Relaxed structures: K(110) on W-ended WC(0001) (tungsten carbide structure)

The metal film is strained to fit the substrate, and the learned potential PET-MAD placed it. DFT then relaxed the substrate's upper half and the film's two nearest planes, with the rest of the film rigid.

The strained film alone (24 K atoms), relaxed in r2SCAN+rVV10:
24
Lattice="7.2667 7.5518 0 -5.8134 10.0691 0 0 0 32.6177" pbc="T T F"
K 2.818 5.136 15.569
K -1.552 5.997 15.593
K 6.256 8.961 15.608
K 1.881 9.771 15.61
K -2.47 10.614 15.607
K 1.361 14.389 15.574
K 0.491 3.601 19.491
K 4.042 7.383 19.505
K -0.322 8.226 19.531
K -4.678 9.063 19.511
K 3.393 11.989 19.482
K -0.963 12.827 19.48
K 2.394 5.356 23.369
K -1.966 6.195 23.369
K 6.028 9.132 23.369
K 1.668 9.971 23.369
K -2.692 10.81 23.369
K 0.941 14.586 23.369
K 0.578 3.468 27.117
K 4.211 7.243 27.117
K -0.149 8.083 27.117
K -4.509 8.922 27.117
K 3.484 11.858 27.117
K -0.876 12.698 27.117

The substrate's slab alone (48 C and 48 W atoms), relaxed in r2SCAN+rVV10:
96
Lattice="7.2667 7.5518 0 -5.8134 10.0691 0 0 0 32.6177" pbc="T T F"
C -0.007 3.357 5.5
C 2.9 3.357 5.5
C -1.46 5.874 5.5
C 1.447 5.874 5.5
C 4.354 5.874 5.5
C -2.913 8.392 5.5
C -0.007 8.392 5.5
C 2.9 8.392 5.5
C 5.807 8.392 5.5
C -4.367 10.909 5.5
C -1.46 10.909 5.5
C 1.447 10.909 5.5
C 4.354 10.909 5.5
C -0.007 13.426 5.5
C 2.9 13.426 5.5
C 1.447 15.944 5.5
W 1.45 2.518 6.59
W -0.003 5.036 6.59
W 2.904 5.036 6.59
W -1.457 7.553 6.59
W 1.45 7.553 6.59
W 4.357 7.553 6.59
W 7.263 7.553 6.59
W -2.91 10.07 6.59
W -0.003 10.07 6.59
W 2.903 10.07 6.59
W 5.81 10.07 6.59
W -1.457 12.587 6.59
W 1.45 12.587 6.59
W 4.357 12.587 6.59
W -0.003 15.105 6.59
W 2.903 15.105 6.59
C 0 3.356 8.089
C 2.907 3.356 8.089
C -1.453 5.874 8.089
C 1.453 5.874 8.089
C 4.36 5.874 8.089
C -2.907 8.391 8.089
C 0 8.391 8.089
C 2.907 8.391 8.089
C 5.813 8.391 8.089
C -4.36 10.908 8.089
C -1.453 10.908 8.089
C 1.453 10.908 8.089
C 4.36 10.908 8.089
C 0 13.425 8.089
C 2.907 13.425 8.089
C 1.453 15.943 8.089
W -0.001 0 9.461
W -1.454 2.517 9.461
W 1.452 2.517 9.461
W -2.908 5.035 9.461
W -0.001 5.035 9.461
W 2.906 5.035 9.461
W -4.361 7.552 9.461
W -1.454 7.552 9.461
W 1.452 7.552 9.461
W 4.359 7.552 9.461
W -2.908 10.069 9.461
W -0.001 10.069 9.461
W 2.906 10.069 9.461
W -1.454 12.586 9.461
W 1.452 12.586 9.461
W -0.001 15.104 9.461
C -0.002 3.356 10.906
C 2.905 3.355 10.906
C -1.455 5.873 10.906
C 1.451 5.873 10.906
C 4.358 5.873 10.906
C -2.909 8.39 10.906
C -0.002 8.39 10.906
C 2.905 8.39 10.906
C 5.811 8.39 10.906
C -4.362 10.907 10.906
C -1.455 10.907 10.906
C 1.451 10.907 10.906
C 4.358 10.907 10.906
C -0.002 13.425 10.906
C 2.905 13.425 10.906
C 1.451 15.942 10.906
W 1.452 2.517 12.261
W -0.002 5.034 12.261
W 2.905 5.034 12.261
W -1.455 7.552 12.261
W 1.452 7.552 12.261
W 4.358 7.552 12.261
W 7.265 7.552 12.261
W -2.908 10.069 12.261
W -0.002 10.069 12.261
W 2.905 10.069 12.261
W 5.812 10.069 12.261
W -1.455 12.586 12.261
W 1.452 12.586 12.261
W 4.358 12.586 12.261
W -0.002 15.103 12.261
W 2.905 15.103 12.261

The strained film alone (24 K atoms), relaxed in r2SCAN+rVV10:
24
Lattice="7.2667 7.5518 0 -5.8134 10.0691 0 0 0 32.6177" pbc="T T F"
K 2.469 5.392 14.471
K -1.891 6.232 14.471
K 6.102 9.168 14.471
K 1.742 10.007 14.471
K -2.618 10.847 14.471
K 1.016 14.623 14.471
K 0.643 3.507 18.329
K 4.276 7.283 18.329
K -0.084 8.122 18.329
K -4.444 8.962 18.329
K 3.55 11.898 18.329
K -0.81 12.737 18.329
K 2.464 5.391 22.028
K -1.896 6.23 22.028
K 6.098 9.167 22.028
K 1.738 10.006 22.028
K -2.622 10.845 22.028
K 1.011 14.621 22.028
K 0.648 3.503 25.776
K 4.281 7.279 25.776
K -0.079 8.118 25.776
K -4.439 8.957 25.776
K 3.554 11.894 25.776
K -0.806 12.733 25.776
